Relaxed point defects in Sr3SbAs2 (P-62m)

Each is one defect in a periodic cell, named by the atoms that it adds and removes. Nearby atoms may have rearranged, and its site needn't be the most stable one. Unless it was free, the lattice is the bulk crystal's, which may come from another functional.

Sr in place of one Sb atom (As16Sb7Sr25, charge +1), relaxed in r2SCAN+rVV10:
48
Lattice="-4.2321 7.3303 -6.3385 4.2321 -7.3303 -6.3385 -12.6964 -7.3303 0" pbc="T T T"
As -4.209 -2.383 -11.467
As -8.434 -4.935 -11.399
Sr -0.883 1.3 -11.026
Sr 1.453 -2.562 -9.812
Sr -2.882 -4.594 -9.565
Sr -6.83 -2.771 -9.46
Sr -7.301 -7.299 -9.448
Sr -10.799 -4.454 -9.275
Sr -3.528 -0.185 -9.291
Sb -12.655 -7.323 -8.329
As -0.193 -4.827 -8.316
Sb -4.25 -7.312 -8.099
Sb -8.347 -0.114 -8.121
As -4.174 2.375 -7.78
As -8.37 -9.689 -7.661
As -12.647 -2.488 -7.612
As -8.39 -4.937 -7.465
As -4.244 -2.524 -7.476
Sr 2.31 -4.458 -7.037
Sr -1.288 -7.124 -6.46
Sr -1.269 -2.626 -6.377
Sr -13.991 -0.018 -6.395
Sr -9.786 2.369 -6.393
Sr -5.655 4.636 -6.431
Sr -5.553 -9.757 -6.343
Sr -9.924 -7.404 -6.276
Sr -1.5 2.287 -6.329
Sr -5.553 -5.01 -6.199
Sr -9.79 -2.404 -6.226
Sr -5.653 0.064 -6.207
As -8.476 -10.101 -5.122
As -12.723 -2.509 -5.076
As -4.155 -2.503 -4.977
As -8.442 -4.965 -4.945
As 0.301 -5.026 -4.831
As -4.283 2.451 -4.802
Sb -4.049 -7.465 -4.544
Sb -8.519 0.014 -4.514
Sb 0.019 -0.067 -4.37
Sr -7.208 -7.411 -3.161
Sr -2.526 -4.75 -3.206
Sr -3.119 -0.067 -3.197
Sr -11.136 -4.659 -3.126
Sr 1.535 -2.772 -3.085
Sr -6.886 -2.656 -3.124
Sb -0.084 0.091 -1.371
As -8.406 -4.912 -1.28
As -4.243 -2.449 -1.318

Sr in place of one Sb atom (As16Sb7Sr25, charge +3), relaxed in r2SCAN+rVV10:
48
Lattice="-4.2321 7.3303 -6.3385 4.2321 -7.3303 -6.3385 -12.6964 -7.3303 0" pbc="T T T"
As -8.422 -4.676 -11.373
As -4.436 -2.378 -11.367
Sb 0.035 -0.07 -9.757
Sr -11.009 -4.423 -9.51
Sr -3.368 -0.006 -9.503
Sr -7.38 -7.231 -9.426
Sr -2.746 -4.556 -9.419
Sr -6.965 -2.603 -9.439
Sr 1.71 -2.968 -9.132
Sb -4.331 -7.162 -8.106
Sb -8.485 0.033 -8.079
As -8.568 -4.839 -7.55
As -8.464 -9.828 -7.489
As 0.042 -4.917 -7.487
As -12.856 -2.424 -7.531
As -4.224 -2.325 -7.544
As -4.174 2.601 -7.527
Sr -1.191 2.056 -6.613
Sr -9.95 -7.321 -6.362
Sr -1.385 -2.376 -6.361
Sr -5.608 -9.569 -6.324
Sr -1.607 -7.262 -6.325
Sr -5.68 -4.82 -6.275
Sr -9.889 -2.313 -6.262
Sr -5.75 0.082 -6.259
Sr -13.948 0.331 -6.276
Sr -9.872 2.437 -6.332
Sr -6.004 4.929 -6.26
Sr 2.937 -5.09 -6.017
Sr -15.604 -2.286 -6.001
As -8.452 -9.743 -4.982
As -8.558 -4.854 -5.019
As -0.036 -4.885 -4.98
As -12.79 -2.449 -5.001
As -4.216 -2.341 -5.014
As -4.178 2.527 -4.997
Sb -4.286 -7.234 -4.485
Sb 0.011 -0.022 -4.506
Sb -8.527 0.108 -4.506
Sr 1.555 -2.696 -3.305
Sr -7.343 -7.221 -3.178
Sr -2.772 -4.58 -3.169
Sr -6.986 -2.556 -3.154
Sr -11.146 -4.603 -3.11
Sr -3.135 0.019 -3.103
Sb -12.684 -7.345 -1.627
As -8.438 -4.693 -1.27
As -4.406 -2.372 -1.263

Sr in place of one Sb atom (As16Sb7Sr25, charge -1), relaxed in r2SCAN+rVV10:
48
Lattice="-4.2321 7.3303 -6.3385 4.2321 -7.3303 -6.3385 -12.6964 -7.3303 0" pbc="T T T"
As -8.492 -4.899 -11.458
As -4.212 -2.431 -11.459
Sr -13.598 -5.76 -10.746
Sr 1.441 -2.493 -9.786
Sr -7.297 -7.208 -9.545
Sr -2.812 -4.617 -9.543
Sr -6.844 -2.81 -9.484
Sr -10.774 -4.429 -9.273
Sr -3.466 -0.217 -9.279
As -8.469 -9.662 -8.238
As -0.097 -4.83 -8.244
Sb -4.247 -7.307 -8.102
Sb -8.373 -0.172 -8.142
Sb 0.005 -0.006 -8.145
As -12.671 -2.549 -7.783
As -4.158 2.363 -7.79
As -8.376 -4.936 -7.461
As -4.238 -2.543 -7.464
Sr 2.504 -4.346 -6.979
Sr -5.883 -9.802 -6.449
Sr -1.267 -7.14 -6.45
Sr -13.914 -0.123 -6.417
Sr -9.823 2.346 -6.418
Sr -5.636 4.648 -6.421
Sr -9.76 -7.574 -6.345
Sr -1.259 -2.668 -6.348
Sr -1.44 2.481 -6.289
Sr -5.562 -5.03 -6.186
Sr -9.935 -2.425 -6.206
Sr -5.631 0.064 -6.208
As -8.439 -4.99 -4.951
As -4.156 -2.518 -4.955
As -8.498 -10.092 -4.802
As 0.291 -5.019 -4.806
As -12.693 -2.414 -4.802
As -4.264 2.453 -4.791
Sb -4.096 -7.569 -4.584
Sb -8.481 0.029 -4.531
Sb 0.028 -0.048 -4.544
Sr -7.274 -7.542 -3.197
Sr -2.53 -4.805 -3.197
Sr -11.162 -4.708 -3.189
Sr -3.041 -0.025 -3.19
Sr -6.925 -2.667 -3.12
Sr 1.535 -2.665 -3.063
As -8.447 -4.897 -1.318
As -4.237 -2.469 -1.319
Sb -0.059 0.096 -1.307

Sr in place of one Sb atom (As16Sb7Sr25, charge -3), relaxed in r2SCAN+rVV10:
48
Lattice="-4.2321 7.3303 -6.3385 4.2321 -7.3303 -6.3385 -12.6964 -7.3303 0" pbc="T T T"
As -8.42 -4.963 -11.514
As -4.21 -2.529 -11.255
Sr 1.436 -2.622 -9.583
Sr -1.399 2.389 -9.621
Sr -7.252 -7.28 -9.54
Sr -2.763 -4.668 -9.536
Sr -6.749 -2.791 -9.521
Sr -10.713 -4.507 -9.449
Sr -3.33 -0.337 -9.449
Sb -8.379 -0.189 -8.154
As -8.451 -9.773 -8.088
Sb -4.221 -7.36 -8.147
Sb -12.642 -7.338 -8.148
As -0.028 -4.9 -8.059
As -12.737 -2.586 -7.971
As -4.087 2.408 -7.947
As -4.239 -2.558 -7.743
As -8.363 -4.926 -7.536
Sr 2.651 -4.629 -6.712
Sr -5.775 -9.821 -6.467
Sr -1.2 -7.416 -6.478
Sr -9.696 2.49 -6.478
Sr -5.789 4.622 -6.457
Sr -9.73 -7.542 -6.405
Sr -1.458 -2.673 -6.385
Sr -13.924 -0.205 -6.414
Sr -5.468 -4.898 -6.257
Sr -10.013 -2.457 -6.274
Sr -5.493 -0.048 -6.276
Sr -1.526 2.638 -6.167
As -8.436 -4.972 -5.027
As -8.484 -9.959 -4.85
Sb -12.716 -7.272 -4.886
As 0.173 -4.961 -4.854
As -4.258 2.466 -4.783
As -4.158 -2.517 -4.717
As -12.712 -2.435 -4.698
Sb -4.126 -7.549 -4.606
Sb -8.464 -0.012 -4.597
Sr -2.562 -4.832 -3.253
Sr -7.243 -7.477 -3.237
Sr -11.166 -4.767 -3.198
Sr -6.894 -2.689 -3.217
Sr 1.265 -2.331 -3.182
Sr -2.993 -0.015 -3.23
As -4.164 -2.526 -1.786
As -8.414 -4.968 -1.361
Sb -0.028 0.047 -1.4

Sr in place of one Sb atom (As16Sb7Sr25, charge +2, atomic moments summing to 0.4 μB), relaxed in r2SCAN+rVV10:
48
Lattice="-4.2321 7.3303 -6.3385 4.2321 -7.3303 -6.3385 -12.6964 -7.3303 0" pbc="T T T"
As -8.428 -4.681 -11.349
As -4.429 -2.371 -11.349
Sb 0.04 -0.068 -10.049
Sr -11.047 -4.437 -9.51
Sr -3.331 0.02 -9.51
Sr -7.389 -7.27 -9.419
Sr -2.703 -4.565 -9.419
Sr -6.963 -2.598 -9.432
Sr 1.705 -2.957 -9.188
Sb -4.323 -7.173 -8.097
Sb -8.485 0.036 -8.062
As -12.841 -2.424 -7.58
As -4.178 2.577 -7.586
As -8.473 -9.798 -7.536
As 0.025 -4.891 -7.54
As -8.578 -4.847 -7.545
As -4.21 -2.325 -7.545
Sr -1.223 2.11 -6.551
Sr -5.633 -9.574 -6.31
Sr -9.902 -7.34 -6.309
Sr -1.587 -7.236 -6.309
Sr -5.68 -4.822 -6.271
Sr -1.389 -2.428 -6.308
Sr -9.917 -2.323 -6.255
Sr -5.724 0.099 -6.254
Sr -9.874 2.443 -6.306
Sr -13.983 0.32 -6.245
Sr -5.984 4.935 -6.247
Sr 2.902 -5.033 -6.069
Sr -2.895 5.009 -6.069
As -8.553 -4.848 -5.003
As -12.796 -2.457 -4.962
As -4.222 -2.348 -5.003
As -4.172 2.522 -4.957
As -8.46 -9.743 -4.943
As -0.029 -4.875 -4.939
Sb -4.291 -7.228 -4.469
Sb 0.016 -0.028 -4.538
Sb -8.519 0.094 -4.501
Sr 1.563 -2.712 -3.283
Sr -7.361 -7.247 -3.141
Sr -11.163 -4.594 -3.099
Sr -2.738 -4.578 -3.142
Sr -6.983 -2.565 -3.14
Sr -3.139 0.043 -3.1
Sb 0.002 -0.004 -1.64
As -8.447 -4.704 -1.248
As -4.4 -2.365 -1.249

Sr in place of one As atom (As15Sb8Sr25, charge +1), relaxed in r2SCAN+rVV10:
48
Lattice="-4.2321 7.3303 -6.3385 4.2321 -7.3303 -6.3385 -12.6964 -7.3303 0" pbc="T T T"
As -4.311 -2.405 -11.39
As -8.775 -4.723 -11.043
Sb -12.803 -6.769 -10.851
Sr -11.066 -9.947 -9.596
Sr -2.752 -4.524 -9.57
Sr -7.336 -7.23 -9.532
Sr -3.236 0.037 -9.499
Sr -7.005 -2.768 -9.4
Sr -10.796 -5.159 -8.802
Sb -4.158 -7.115 -8.258
Sb -0.086 -0.216 -8.177
Sb -8.426 0.012 -8.118
As -12.63 -2.559 -8.028
As -0.181 -4.912 -7.694
As -8.25 -4.985 -7.558
As -4.308 -2.4 -7.582
As -4.295 2.514 -7.56
As -8.392 -9.856 -7.523
Sr -5.168 -9.726 -6.749
Sr 2.577 -5.061 -6.658
Sr -1.475 -2.447 -6.364
Sr -14.142 0.322 -6.408
Sr -1.394 2.339 -6.42
Sr -1.582 -7.342 -6.33
Sr -9.697 -2.501 -6.318
Sr -5.715 0.061 -6.317
Sr -10.183 2.51 -6.326
Sr -9.696 -7.323 -6.179
Sr -5.602 -4.968 -6.231
Sr -5.659 5.075 -6.249
As -12.726 -2.359 -5.375
As -0.108 -4.912 -5.124
As -4.246 -2.4 -5.05
As -4.196 2.552 -5.036
Sr -7.522 -10.636 -4.686
As -8.405 -4.899 -4.69
Sb -8.564 0.138 -4.662
Sb -12.613 -7.387 -4.626
Sb -4.428 -7.555 -4.533
Sr -11.206 -4.618 -3.262
Sr -6.862 -2.559 -3.282
Sr -3.147 -0.039 -3.205
Sr -2.791 -4.635 -3.107
Sr 1.274 -2.799 -3.098
Sr -7.209 -7.148 -2.966
Sb -0.004 -0.077 -1.858
As -8.512 -4.812 -1.795
As -4.28 -2.428 -1.247

Sr in place of one As atom (As15Sb8Sr25, charge +3), relaxed in r2SCAN+rVV10:
48
Lattice="-4.2321 7.3303 -6.3385 4.2321 -7.3303 -6.3385 -12.6964 -7.3303 0" pbc="T T T"
As -8.515 -4.881 -11.42
As -4.246 -2.388 -11.3
Sb -12.778 -6.851 -10.924
Sr -7.267 -7.34 -9.607
Sr -11.164 -9.899 -9.533
Sr -6.858 -2.585 -9.483
Sr -10.833 -4.741 -9.354
Sr -2.746 -4.636 -9.449
Sr -3.132 0.055 -9.431
Sb -12.697 -7.245 -8.171
Sb -4.162 -7.338 -8.131
Sb -8.464 0.088 -8.099
As -12.824 -2.516 -7.956
As -8.499 -9.822 -7.666
As -8.246 -4.719 -7.659
As -0.116 -4.843 -7.632
As -4.149 -2.4 -7.567
As -4.371 2.304 -7.31
Sr 2.72 -5.188 -6.856
Sr -9.729 -7.098 -6.689
Sr -5.535 -9.701 -6.461
Sr -9.852 -2.34 -6.401
Sr -14.255 0.008 -6.439
Sr -5.483 -4.913 -6.34
Sr -1.284 -2.335 -6.316
Sr -1.492 -7.281 -6.242
Sr -5.755 -0.11 -6.235
Sr -1.354 2.242 -6.193
Sr -9.835 2.444 -6.246
Sr -5.641 4.986 -6.13
As -12.738 -2.47 -5.221
As -8.364 -4.797 -5.136
As 0.197 -4.803 -5.095
As -4.109 -2.453 -5.028
As -4.209 2.416 -4.828
Sr -9.257 -10.062 -4.694
Sb -11.846 -7.714 -4.587
Sb -4.355 -7.376 -4.503
Sb -8.492 -0.046 -4.53
Sr -11.032 -4.661 -3.267
Sr -6.852 -2.668 -3.156
Sr -2.738 -4.619 -3.062
Sr -3.3 -0.123 -3.1
Sr -7.273 -7.005 -3.035
Sr 1.007 -3.048 -2.703
Sb -0.084 -0.183 -1.999
As -8.484 -4.869 -1.253
As -4.226 -2.402 -1.151

Sr in place of one As atom (As15Sb8Sr25, charge -1), relaxed in r2SCAN+rVV10:
48
Lattice="-4.2321 7.3303 -6.3385 4.2321 -7.3303 -6.3385 -12.6964 -7.3303 0" pbc="T T T"
As -4.259 -2.32 -11.419
As -8.4 -4.854 -11.14
Sb -12.704 -6.744 -10.953
Sr -11.114 -9.857 -9.601
Sr -2.865 -4.601 -9.588
Sr -7.298 -7.296 -9.515
Sr -6.859 -2.704 -9.462
Sr -3.156 0.112 -9.452
Sr -10.677 -4.822 -9.216
As -0.14 -4.841 -8.296
Sb -12.66 -7.238 -8.191
Sb -4.225 -7.296 -8.149
Sb -8.394 -0.014 -8.092
As -12.759 -2.509 -7.976
As -8.238 -4.908 -7.714
As -4.198 -2.434 -7.593
As -4.337 2.368 -7.624
As -8.529 -9.869 -7.475
Sr 2.279 -5.202 -6.789
Sr -5.344 -9.865 -6.466
Sr -1.255 -2.604 -6.457
Sr -1.371 -7.075 -6.41
Sr -14.072 0.275 -6.423
Sr -9.991 2.478 -6.367
Sr -9.783 -7.108 -6.345
Sr -5.632 -4.955 -6.261
Sr -9.687 -2.533 -6.304
Sr -5.655 0.049 -6.257
Sr -1.532 2.32 -6.318
Sr -5.601 4.908 -6.193
As -12.722 -2.411 -5.325
As -4.153 -2.485 -5.078
As 0.072 -4.82 -4.784
As -8.42 -4.881 -4.655
As -4.263 2.48 -4.732
Sr -8.961 -10.646 -4.585
Sb -12.547 -7.499 -4.59
Sb -8.53 0.016 -4.574
Sb -4.207 -7.421 -4.529
Sr -3.091 -0.123 -3.307
Sr -11.205 -4.628 -3.193
Sr -6.832 -2.591 -3.192
Sr -2.632 -4.669 -3.119
Sr -7.147 -7.151 -3.033
Sr 1.015 -2.786 -2.801
Sb -0.045 -0.033 -1.808
As -8.454 -4.826 -1.719
As -4.203 -2.357 -1.263

Sr in place of one As atom (As15Sb8Sr25, charge -3, atomic moments summing to 0.7 μB), loosely relaxed in r2SCAN+rVV10:
48
Lattice="-4.2321 7.3303 -6.3385 4.2321 -7.3303 -6.3385 -12.6964 -7.3303 0" pbc="T T T"
As -4.258 -2.338 -11.297
As -8.381 -4.89 -11.117
Sb -12.693 -6.75 -10.929
Sr -11.137 -9.88 -9.596
Sr -2.87 -4.592 -9.585
Sr -7.297 -7.326 -9.493
Sr -6.844 -2.691 -9.463
Sr -3.174 0.073 -9.465
Sr -10.674 -4.83 -9.192
As -0.147 -4.849 -8.26
Sb -12.64 -7.258 -8.163
Sb -4.236 -7.306 -8.145
Sb -8.387 -0.005 -8.093
As -12.707 -2.464 -7.914
As -8.233 -4.923 -7.69
As -4.218 -2.417 -7.712
As -4.334 2.394 -7.679
As -8.55 -9.895 -7.578
Sr 2.277 -5.171 -6.721
Sr -5.337 -9.866 -6.419
Sr -1.351 -7.166 -6.406
Sr -1.357 -2.606 -6.449
Sr -14.048 0.242 -6.421
Sr -9.959 2.524 -6.359
Sr -9.76 -7.161 -6.281
Sr -5.596 -4.892 -6.257
Sr -9.711 -2.525 -6.308
Sr -5.615 0.031 -6.278
Sr -1.558 2.351 -6.344
Sr -5.685 4.872 -6.242
As -12.736 -2.447 -5.247
As -4.184 -2.462 -4.978
As -0.02 -4.858 -4.8
Sr -8.68 -10.485 -4.654
As -8.426 -4.861 -4.668
As -4.274 2.491 -4.742
Sb 0.052 -0.12 -4.588
Sb -8.525 0.015 -4.577
Sb -4.169 -7.375 -4.535
Sr -3.12 -0.119 -3.281
Sr -11.219 -4.634 -3.188
Sr -6.817 -2.587 -3.203
Sr -7.146 -7.178 -3.071
Sr -2.676 -4.64 -3.136
Sr 1.068 -2.788 -2.912
Sb -0.054 -0.054 -1.791
As -8.456 -4.831 -1.714
As -4.222 -2.391 -1.388

Sr in place of one As atom (As15Sb8Sr25, charge -2, atomic moments summing to 0.3 μB), loosely relaxed in r2SCAN+rVV10:
48
Lattice="-4.2321 7.3303 -6.3385 4.2321 -7.3303 -6.3385 -12.6964 -7.3303 0" pbc="T T T"
As -4.263 -2.347 -11.419
As -8.396 -4.889 -11.112
Sb -12.705 -6.782 -10.931
Sr -11.112 -9.875 -9.598
Sr -2.849 -4.608 -9.589
Sr -7.311 -7.339 -9.492
Sr -6.882 -2.713 -9.456
Sr -3.16 0.114 -9.469
Sr -10.696 -4.85 -9.19
As -0.136 -4.854 -8.262
Sb -12.655 -7.277 -8.169
Sb -4.234 -7.306 -8.146
Sb -8.384 -0.007 -8.094
As -12.709 -2.469 -7.915
As -8.247 -4.925 -7.698
As -4.321 2.41 -7.68
As -8.545 -9.887 -7.58
As -4.22 -2.43 -7.598
Sr 2.296 -5.154 -6.714
Sr -1.284 -2.601 -6.454
Sr -5.35 -9.869 -6.419
Sr -1.381 -7.1 -6.406
Sr -14.059 0.239 -6.422
Sr -10.008 2.453 -6.364
Sr -9.772 -7.163 -6.279
Sr -9.721 -2.531 -6.317
Sr -5.643 0.089 -6.274
Sr -1.54 2.357 -6.345
Sr -5.641 -4.957 -6.249
Sr -5.595 4.897 -6.22
As -12.733 -2.439 -5.252
As -4.179 -2.463 -5.081
As -0.015 -4.853 -4.796
Sr -8.646 -10.46 -4.653
As -8.429 -4.861 -4.669
As -4.264 2.492 -4.741
Sb 0.038 -0.104 -4.59
Sb -8.524 0.008 -4.573
Sb -4.164 -7.384 -4.53
Sr -3.115 -0.094 -3.289
Sr -11.223 -4.628 -3.193
Sr -6.852 -2.602 -3.198
Sr -7.157 -7.186 -3.072
Sr -2.646 -4.662 -3.129
Sr 1.09 -2.768 -2.923
Sb -0.064 -0.045 -1.803
As -8.462 -4.834 -1.711
As -4.222 -2.384 -1.264

Sb in place of one Sr atom (As16Sb9Sr23, charge +1), loosely relaxed in r2SCAN+rVV10:
48
Lattice="-4.2321 7.3303 -6.3385 4.2321 -7.3303 -6.3385 -12.6964 -7.3303 0" pbc="T T T"
As -8.438 -4.958 -11.498
As -4.178 -2.507 -11.39
Sb -12.587 -7.386 -10.93
Sb -8.635 -7.467 -9.736
Sr -11.084 -10.054 -9.572
Sr -11.041 -4.761 -9.546
Sr -2.469 -4.428 -9.467
Sr -6.86 -2.726 -9.477
Sr -2.996 0.014 -9.528
Sb -3.989 -7.192 -8.459
Sb -12.584 -7.418 -8.16
As -12.682 -2.415 -8.158
Sb -8.394 -0.026 -7.969
As -8.198 -9.574 -7.83
As -4.21 2.452 -7.662
As -8.414 -4.872 -7.599
As 0.13 -4.867 -7.589
As -4.165 -2.42 -7.608
Sr -14.132 -0.063 -6.593
Sr -14.022 -4.825 -6.515
Sr -10.029 -2.451 -6.481
Sr -1.349 -7.342 -6.351
Sr -5.558 -4.974 -6.43
Sr -5.563 4.973 -6.407
Sr -9.667 -12.128 -6.273
Sr -9.762 -7.346 -6.3
Sr -1.311 -2.364 -6.301
Sr -5.597 0.007 -6.334
Sr -5.592 -9.703 -6.229
Sr -9.824 2.33 -6.243
As 0.114 -4.876 -5.065
As -8.404 -4.768 -5.071
As -12.793 -2.372 -5.092
As -4.204 -2.446 -5.068
As -4.211 2.461 -5.123
As -8.354 -9.72 -4.677
Sb -4.106 -7.313 -4.551
Sb -12.713 -7.183 -4.628
Sr -11.086 -4.642 -3.26
Sb -10.409 -1.336 -3.26
Sr -7.222 -7.202 -3.206
Sr -2.627 -4.642 -3.163
Sr 1.487 -2.592 -3.245
Sr -3.085 0.054 -3.198
Sr -6.805 -2.753 -3.141
Sb -0.071 0.123 -1.865
As -8.42 -4.823 -1.341
As -4.209 -2.514 -1.254

Sb in place of one Sr atom (As16Sb9Sr23, charge -1), loosely relaxed in r2SCAN+rVV10:
48
Lattice="-4.2321 7.3303 -6.3385 4.2321 -7.3303 -6.3385 -12.6964 -7.3303 0" pbc="T T T"
As -8.56 -4.682 -11.564
As -4.218 -2.577 -11.388
Sb 0.052 -0.141 -10.908
Sr -11.002 -4.802 -9.631
Sr -6.93 -2.736 -9.554
Sr -11.075 -10.099 -9.525
Sb -8.355 -8.023 -9.461
Sr -3.042 0.007 -9.496
Sr -2.38 -4.26 -9.448
Sb -3.72 -7.014 -8.581
As -12.662 -2.447 -8.179
Sb 0.061 -0.118 -8.148
Sb -8.41 -0.038 -8.046
As -8.33 -4.989 -7.651
As -4.221 2.452 -7.653
As -8.545 -9.864 -7.608
As -4.173 -2.32 -7.57
As 0.054 -4.887 -7.507
Sr -5.689 -9.506 -6.556
Sr -10.007 -2.561 -6.59
Sr -5.501 -4.934 -6.478
Sr -14.006 -4.834 -6.522
Sr -14.007 -0.024 -6.423
Sr -5.591 4.964 -6.422
Sr -9.81 -7.368 -6.304
Sr -1.381 -7.391 -6.337
Sr -5.684 0.043 -6.262
Sr -9.773 -12.198 -6.185
Sr -1.316 -2.329 -6.218
Sr -9.918 2.137 -6.094
As -8.343 -4.82 -5.126
As -12.749 -2.489 -5.104
As -4.195 2.462 -5.118
As 0.033 -4.879 -4.984
As -4.219 -2.386 -5.029
As -8.402 -9.743 -4.664
Sb -4.135 -7.291 -4.577
Sb -12.691 -7.118 -4.559
Sb -9.92 -0.873 -3.875
Sr -11.183 -9.878 -3.199
Sr -7.259 -7.208 -3.223
Sr -11.081 -4.417 -3.228
Sr -3.085 0.079 -3.154
Sr -2.687 -4.655 -3.14
Sr -6.905 -2.747 -3.148
Sb -12.687 -7.159 -1.797
As -8.428 -4.785 -1.371
As -4.25 -2.589 -1.237

Sb in place of one Sr atom (As16Sb9Sr23, charge -3), relaxed in r2SCAN+rVV10:
48
Lattice="-4.2321 7.3303 -6.3385 4.2321 -7.3303 -6.3385 -12.6964 -7.3303 0" pbc="T T T"
As -8.518 -4.752 -11.588
As -4.183 -2.494 -11.126
Sb 0.068 -0.137 -10.928
Sr -10.951 -4.823 -9.583
Sr -3.03 -0.044 -9.554
Sb -8.273 -8.045 -9.535
Sr -2.526 -4.508 -9.492
Sr 1.583 -2.773 -9.53
Sr -6.873 -2.748 -9.526
Sb -3.868 -7.18 -8.193
As -12.657 -2.451 -8.163
Sb 0.075 -0.132 -8.148
As -4.171 -2.431 -7.958
Sb -8.37 -0.001 -7.955
As -8.473 -9.857 -7.652
As -4.219 2.444 -7.664
As -8.35 -4.93 -7.571
As 0.038 -4.887 -7.551
Sr -14.035 -4.875 -6.522
Sr -9.991 -2.486 -6.467
Sr -5.691 -9.566 -6.416
Sr -5.455 -4.754 -6.363
Sr -5.456 -0.182 -6.402
Sr -14.018 -0.034 -6.431
Sr -5.768 4.928 -6.41
Sr -1.274 -7.514 -6.313
Sr -9.782 -7.39 -6.318
Sr -1.546 -2.38 -6.291
Sr -9.825 2.509 -6.289
Sr -9.775 -12.184 -6.219
As -8.391 -4.818 -5.057
As -12.779 -2.535 -5.114
As -4.243 2.408 -5.139
As 0.025 -4.865 -5.034
As -4.223 -2.418 -4.705
As -8.401 -9.757 -4.611
Sb -12.703 -7.183 -4.584
Sb -4.136 -7.309 -4.513
Sb -9.795 -0.296 -4.018
Sr -7.228 -7.191 -3.189
Sr -11.124 -4.484 -3.232
Sr -6.934 -2.643 -3.183
Sr 1.476 -2.581 -3.195
Sr -2.673 -4.65 -3.146
Sr -3.099 0.036 -3.148
Sb -12.693 -7.185 -1.808
As -4.223 -2.473 -1.601
As -8.469 -4.753 -1.407

Sb in place of one Sr atom (As16Sb9Sr23, charge -5), relaxed in r2SCAN+rVV10:
48
Lattice="-4.2321 7.3303 -6.3385 4.2321 -7.3303 -6.3385 -12.6964 -7.3303 0" pbc="T T T"
As -8.491 -4.734 -11.535
As -4.221 -2.428 -11.033
Sb -12.627 -7.411 -10.902
Sr -11.063 -10.043 -9.52
Sb -7.8 -8.396 -9.519
Sr -10.988 -4.701 -9.52
Sr -2.572 -4.634 -9.518
Sr -7.008 -2.669 -9.52
Sr -3.059 -0.007 -9.517
Sb -12.625 -7.411 -8.138
Sb -3.995 -7.231 -8.134
As -12.702 -2.44 -8.1
Sb -8.588 0.032 -8.119
As -4.222 -2.428 -8.008
As -4.255 2.434 -7.657
As -8.601 -9.986 -7.587
As 0.036 -4.909 -7.573
As -8.489 -4.735 -7.505
Sr -5.779 -9.598 -6.476
Sr -14.059 -4.932 -6.491
Sr -9.742 -7.373 -6.419
Sr -5.553 -4.771 -6.431
Sr -1.556 -2.421 -6.356
Sr -5.584 -0.167 -6.393
Sr -1.352 -7.496 -6.31
Sr -13.974 -0.042 -6.284
Sr -9.787 2.558 -6.27
Sr -5.786 4.91 -6.348
Sr -9.827 -12.263 -6.212
Sr -10.01 -2.267 -6.226
As -12.833 -2.653 -5.116
As -4.196 2.419 -5.127
As -0.022 -4.894 -5.043
As -8.491 -4.759 -4.997
As -4.196 -2.458 -4.817
As -8.471 -9.771 -4.603
Sb -12.713 -7.293 -4.575
Sb -4.356 -7.299 -4.585
Sb -8.226 0.1 -4.569
Sr -7.351 -7.191 -3.181
Sr -11.188 -4.588 -3.183
Sr -2.766 -4.649 -3.181
Sr -6.854 -2.602 -3.181
Sr 1.459 -2.623 -3.181
Sr -3.136 -0.036 -3.179
Sb -12.71 -7.292 -1.79
As -4.197 -2.459 -1.543
As -8.493 -4.759 -1.366

Sb in place of one As atom (As15Sb9Sr24, charge -2, atomic moments summing to 0.9 μB), relaxed in r2SCAN+rVV10:
48
Lattice="-4.2321 7.3303 -6.3385 4.2321 -7.3303 -6.3385 -12.6964 -7.3303 0" pbc="T T T"
As -4.235 -2.438 -11.405
As -8.445 -4.898 -11.279
Sb 0.006 -0.019 -10.892
Sr -7.334 -7.319 -9.518
Sr -11.074 -4.719 -9.465
Sr -2.664 -4.648 -9.514
Sr -6.927 -2.7 -9.508
Sr 1.538 -2.708 -9.519
Sr -3.116 0.025 -9.509
Sb -4.229 -7.319 -8.141
Sb -8.442 0.007 -8.128
Sb -0.014 -0.023 -8.136
As -0.02 -4.892 -7.751
As -8.465 -9.774 -7.671
As -8.441 -4.879 -7.733
As -4.248 2.429 -7.718
As -12.701 -2.444 -7.616
As -4.232 -2.447 -7.614
Sr -5.516 -9.783 -6.364
Sr -9.925 -7.219 -6.361
Sr 2.737 -4.99 -6.37
Sr -14.128 0.053 -6.351
Sr -1.435 -7.275 -6.346
Sr -5.675 -4.939 -6.336
Sr -1.351 -2.463 -6.342
Sr -9.82 -2.449 -6.35
Sr -5.663 0.046 -6.334
Sr -9.902 2.4 -6.335
Sr -1.453 2.398 -6.35
Sr -5.592 4.873 -6.334
As -12.7 -2.445 -5.08
As -4.231 -2.449 -5.067
Sb -8.468 -9.778 -4.987
As -8.463 -4.864 -4.939
As -0.02 -4.898 -4.945
As -4.239 2.44 -4.945
Sb -8.465 -0.003 -4.557
Sb -0.027 0.012 -4.554
Sb -4.215 -7.321 -4.545
Sr -2.66 -4.651 -3.168
Sr -11.131 -4.643 -3.177
Sr -6.927 -2.691 -3.18
Sr -3.12 0.021 -3.181
Sr -7.3 -7.235 -3.122
Sr 1.442 -2.715 -3.122
Sb -0.017 0 -1.798
As -8.455 -4.879 -1.398
As -4.234 -2.441 -1.276
